Relaxed structures: Cu2PbNP

Hydrostatic pressure was applied to Cu2PbNP. The atoms and the lattice relaxed at each pressure.

Cu2PbNP (P4/mmm), unstable to distortion according to a learned potential, relaxed in PBE (GPAW):
{"group": "P4/mmm", "cell": {"a": 3.898, "c": 5.391}, "sites": [["Cu", "2f", 0, 0.5, 0], ["N", "1c", 0.5, 0.5, 0], ["P", "1b", 0, 0, 0.5], ["Pb", "1d", 0.5, 0.5, 0.5]]}

Cu2PbNP (P4/mmm), at 2 GPa, relaxed in PBE (GPAW):
{"group": "P4/mmm", "cell": {"a": 3.884, "c": 5.295}, "sites": [["Cu", "2f", 0, 0.5, 0], ["N", "1c", 0.5, 0.5, 0], ["P", "1b", 0, 0, 0.5], ["Pb", "1d", 0.5, 0.5, 0.5]]}

Cu2PbNP (P4/mmm), at 4 GPa, relaxed in PBE (GPAW):
{"group": "P4/mmm", "cell": {"a": 3.87, "c": 5.218}, "sites": [["Cu", "2f", 0, 0.5, 0], ["N", "1c", 0.5, 0.5, 0], ["P", "1b", 0, 0, 0.5], ["Pb", "1d", 0.5, 0.5, 0.5]]}

Cu2PbNP (P4/mmm), at 6 GPa, relaxed in PBE (GPAW):
{"group": "P4/mmm", "cell": {"a": 3.856, "c": 5.154}, "sites": [["Cu", "2f", 0, 0.5, 0], ["N", "1c", 0.5, 0.5, 0], ["P", "1b", 0, 0, 0.5], ["Pb", "1d", 0.5, 0.5, 0.5]]}
